Relaxed surfaces of TlZnAsO5 (Pnnm)

Miller indices refer to the conventional cell with roughly a = 8.5 Å, b = 8.7 Å, c = 6.3 Å. A slab's termination, or an adsorbate's site, needn't be the most stable one. Unless it was free, the lattice is the bulk crystal's, which may come from another functional.

A (101) slab (8 As, 40 O, 8 Tl and 8 Zn atoms), relaxed in r2SCAN:
64
Lattice="8.5735 0 0 0 10.7783 0 0 0 24.3056" pbc="T T F"
O 1.116 1.525 7.323
O 1.396 4.853 7.311
O 3.17 6.914 7.323
O 2.891 10.242 7.311
Tl 0.097 3.146 8.152
Tl 4.19 8.535 8.152
As 1.966 0.41 8.315
As 2.32 5.8 8.315
O 7.265 4.541 8.853
O 5.596 9.93 8.853
O 3.515 4.858 9.108
O 0.772 10.248 9.108
Zn 5.443 4.969 9.276
Zn 7.417 10.358 9.276
O 2.937 1.203 9.498
O 1.35 6.592 9.498
O 7.222 1.533 9.638
O 5.638 6.923 9.638
O 1.168 3.404 10.054
O 3.119 8.793 10.054
Zn 3.045 3.131 10.286
O 5.081 3.235 10.285
Zn 1.241 8.52 10.286
O 7.78 8.624 10.285
Tl 8.569 5.006 10.647
Tl 4.291 10.395 10.647
As 6.353 2.285 10.877
As 6.508 7.674 10.877
O 5.586 0.989 11.734
O 7.274 6.379 11.734
O 7.311 3.186 11.921
O 5.549 8.575 11.921
O 3.024 3.21 12.385
O 1.262 8.599 12.385
O 2.987 0.017 12.571
O 1.3 5.407 12.571
As 2.066 4.111 13.429
As 2.221 9.5 13.429
Tl 4.282 1.39 13.659
Tl 0.004 6.779 13.659
O 0.794 3.161 14.021
Zn 7.332 3.265 14.019
O 3.493 8.55 14.021
Zn 5.528 8.654 14.019
O 5.455 2.992 14.251
O 7.406 8.382 14.251
O 2.936 4.863 14.667
O 1.351 10.252 14.667
O 7.223 5.193 14.807
O 5.637 10.582 14.807
Zn 1.156 1.427 15.03
Zn 3.13 6.817 15.03
O 7.801 1.538 15.197
O 5.059 6.927 15.197
O 2.978 1.855 15.453
O 1.309 7.244 15.453
As 6.607 0.596 15.99
As 6.253 5.986 15.99
Tl 4.383 3.25 16.153
Tl 8.477 8.639 16.153
O 5.682 1.543 16.995
O 5.403 4.871 16.982
O 7.178 6.932 16.995
O 7.457 10.26 16.982

A (211) slab (16 As, 80 O, 16 Tl and 16 Zn atoms), relaxed in r2SCAN with the first 54 atoms held:
128
Lattice="10.7632 0 0 2.8954 13.4645 0 0 0 28.4534" pbc="T T F"
O 1.891 2.404 11.492
Tl 3.829 1.551 11.788
As 4.651 4.882 11.784
As 10.032 4.906 11.755
Tl 5.277 8.283 11.788
O 5.914 0.725 11.902
O 0.12 0.23 12.009
O 8.439 5.396 12.048
O 3.057 5.261 12.21
Zn 1.86 7.064 12.233
O 5.347 10.31 12.465
O 3.339 8.151 12.681
Zn 6.826 11.396 12.913
O 5.629 13.199 12.936
O 5.67 4.766 13.137
O 11.011 13.065 13.098
O 10.64 4.271 13.244
As 1.14 0.113 13.362
As 6.522 0.089 13.391
Tl 1.962 3.445 13.358
Tl 3.409 10.177 13.358
O 3.9 2.592 13.654
Zn 7.242 5.753 13.815
O 8.397 12.246 13.757
O 6.213 7.654 13.919
O 11.594 7.519 14.082
O 12.088 10.218 14.19
O 3.428 12.232 14.263
O 1.026 1.467 14.372
O 6.407 1.332 14.534
Zn 5.378 3.234 14.638
O 7.118 10.205 14.697
O 8.72 6.394 14.8
Tl 10.658 5.541 15.095
As 6.098 8.897 15.062
As 11.48 8.873 15.091
Tl 12.106 12.274 15.095
O 1.98 4.715 15.209
O 6.95 4.22 15.316
O 4.505 9.386 15.355
O 9.886 9.252 15.518
Zn 8.69 11.055 15.541
O 9.281 0.836 15.772
O 10.168 12.141 15.989
Zn 10.76 1.922 16.22
O 9.563 3.725 16.243
O 4.181 3.591 16.406
O 12.5 8.756 16.445
O 6.706 8.261 16.552
Tl 7.343 0.703 16.666
As 2.588 4.08 16.699
As 7.969 4.104 16.67
Tl 8.791 7.436 16.666
O 10.729 6.582 16.961
O 6.313 13.172 7.359
O 11.675 13.186 7.521
O 9.321 2.385 7.586
Zn 7.137 11.579 7.83
O 9.028 11.872 8.035
O 4.295 2.284 8.098
Tl 10.95 11.144 8.374
As 3.302 0.982 8.467
As 8.681 1.049 8.501
Tl 9.309 4.225 8.484
O 12.729 10.085 8.538
O 6.964 9.872 8.605
O 1.718 1.366 8.784
O 7.109 4.412 8.883
O 7.082 1.427 9.004
Zn 5.81 3.009 9.04
O 9.394 6.24 8.973
O 9.524 9.176 9.523
O 3.993 0.278 9.943
O 9.605 0.899 9.915
Zn 10.533 7.559 9.914
O 4.075 9.01 9.893
Tl 7.364 6.144 10.019
As 7.945 9.625 9.95
Tl 8.954 12.967 10.007
As 2.521 9.555 10.09
Zn 0.576 1.601 10.395
O 10.771 12.028 10.365
O 12.238 8.247 10.497
O 10.147 3.714 10.581
O 4.814 3.519 10.796
O 7.317 8.2 10.752
O 5.278 6.207 10.878
O 7.887 10.911 11.038
O 2.386 10.801 11.256
O 10.978 6.272 11.432
Zn 12.214 12.705 11.362
O 1.642 2.715 17.022
Zn 3.301 9.745 17.092
O 13.129 11.649 17.197
O 7.629 11.54 17.415
O 7.342 2.779 17.575
O 5.303 0.787 17.701
O 7.806 5.467 17.658
O 2.473 5.272 17.872
O 0.382 0.739 17.956
Zn 12.044 7.386 18.058
O 4.745 10.423 18.089
Tl 5.256 2.842 18.434
Tl 6.561 9.484 18.447
As 12.994 12.896 18.363
Zn 2.088 1.427 18.539
O 3.015 8.087 18.538
O 8.627 8.709 18.51
As 7.57 12.825 18.503
O 11.44 13.441 18.561
O 5.992 13.275 18.93
Zn 6.81 5.977 19.413
O 5.538 7.559 19.449
O 3.226 2.746 19.481
O 5.511 4.575 19.571
O 10.902 7.621 19.669
O 8.552 12.578 19.848
O 2.786 12.366 19.915
Tl 3.311 4.761 19.969
As 3.939 7.937 19.952
As 9.318 8.004 19.986
Tl 4.566 11.307 20.08
O 8.325 6.703 20.356
O 6.487 10.579 20.418
Zn 8.379 10.872 20.623
O 3.299 6.602 20.867
O 3.84 9.265 20.932
O 9.203 9.279 21.094

A (110) slab (8 As, 40 O, 8 Tl and 8 Zn atoms), relaxed in r2SCAN with the first 22 atoms held:
64
Lattice="6.507 0 0 0 12.1382 0 0 0 27.9165" pbc="T T F"
O 1.412 2.373 11.464
O 5.095 2.373 11.464
Zn 3.253 3.101 12.339
O 3.253 11.667 12.293
O 0 11.821 12.362
O 0 8.987 12.674
O 1.841 6.641 13.269
O 4.666 6.641 13.269
O 3.253 1.784 13.811
As 3.253 0.089 13.929
Zn 0 10.757 13.922
As 3.253 6.047 13.988
Zn 0 7.518 13.995
O 3.253 4.352 14.105
O 1.841 11.633 14.647
O 4.666 11.633 14.647
O 0 9.287 15.242
Zn 3.253 3.035 15.578
O 0 6.453 15.555
O 3.253 6.607 15.624
O 1.412 3.763 16.453
O 5.095 3.763 16.453
O 1.846 0.663 7.299
O 4.661 0.663 7.299
As 3.253 0.048 7.962
Zn 0 1.022 7.96
O 3.253 10.5 8.137
O 0 2.779 9.061
Zn 3.253 9.22 9.535
O 0 12.021 9.492
O 3.253 0.618 9.659
O 3.253 7.349 9.998
O 0 7.429 10.439
O 1.464 9.719 10.465
O 5.043 9.719 10.465
As 0 2.984 10.705
Tl 1.554 0.045 10.911
Tl 4.953 0.045 10.911
Tl 1.716 6.131 10.93
Tl 4.791 6.131 10.93
As 0 9.096 10.99
O 0 4.705 11.052
O 3.253 4.688 11.225
O 3.253 1.448 16.692
O 0 1.431 16.865
As 0 9.178 16.926
Tl 1.716 0.005 16.986
Tl 4.791 0.005 16.986
Tl 1.554 6.091 17.006
Tl 4.953 6.091 17.006
As 0 3.152 17.211
O 1.464 8.555 17.452
O 5.043 8.555 17.452
O 0 10.845 17.478
O 3.253 10.925 17.919
O 3.253 5.518 18.258
O 0 6.253 18.425
Zn 3.253 9.054 18.381
O 0 3.357 18.856
O 3.253 7.774 19.779
Zn 0 5.115 19.956
As 3.253 6.088 19.954
O 1.846 5.473 20.617
O 4.661 5.473 20.617

A (010) slab (8 As, 40 O, 8 Tl and 8 Zn atoms), relaxed in r2SCAN:
64
Lattice="6.507 0 0 0 8.5925 0 0 0 33.4942" pbc="T T F"
O 1.838 6.406 7.375
O 4.669 6.406 7.375
Zn 0 6.762 7.798
As 3.253 6.492 8.293
O 0 8.222 8.992
O 3.253 8.105 9.052
O 3.253 5.39 9.529
Tl 1.564 8.57 10.434
Tl 4.943 8.57 10.434
O 3.253 3.164 11.176
Zn 3.253 5.175 11.419
O 0 0.964 11.524
O 1.387 6.55 11.558
O 5.12 6.55 11.558
O 3.253 0.531 11.796
As 3.253 2.14 12.484
As 0 6.466 12.522
O 0 4.929 13.291
O 3.253 5.096 13.321
Zn 0 1.172 13.444
O 1.84 2.211 13.436
O 4.667 2.211 13.436
O 0 7.628 13.761
Tl 1.717 4.307 14.606
Tl 4.79 4.307 14.606
O 0 1.023 15.432
Zn 0 7.508 15.757
O 3.253 3.547 15.876
O 0 3.695 15.924
O 1.841 6.368 15.859
O 4.666 6.368 15.859
As 0 2.15 16.702
As 3.253 6.446 16.793
O 1.413 2.072 17.635
O 5.094 2.072 17.635
O 0 7.843 17.618
O 3.253 7.991 17.57
Zn 3.253 3.212 17.737
O 3.253 5.319 18.063
Tl 1.536 0.011 18.888
Tl 4.971 0.011 18.888
O 3.253 3.332 19.734
Zn 3.253 5.469 20.05
O 1.413 6.507 20.058
O 5.094 6.507 20.058
O 3.253 0.633 20.203
O 0 0.799 20.173
As 3.253 2.17 20.972
As 0 6.436 21.01
O 0 4.827 21.698
O 1.867 2.254 21.937
O 4.64 2.254 21.937
O 3.253 5.26 21.97
Zn 0 0.878 22.075
O 0 7.46 22.318
Tl 1.689 4.274 23.06
Tl 4.818 4.274 23.06
O 0 1.094 23.965
O 0 3.809 24.442
O 3.253 3.926 24.502
As 0 2.196 25.202
Zn 3.253 2.466 25.696
O 1.416 2.11 26.119
O 5.091 2.11 26.119
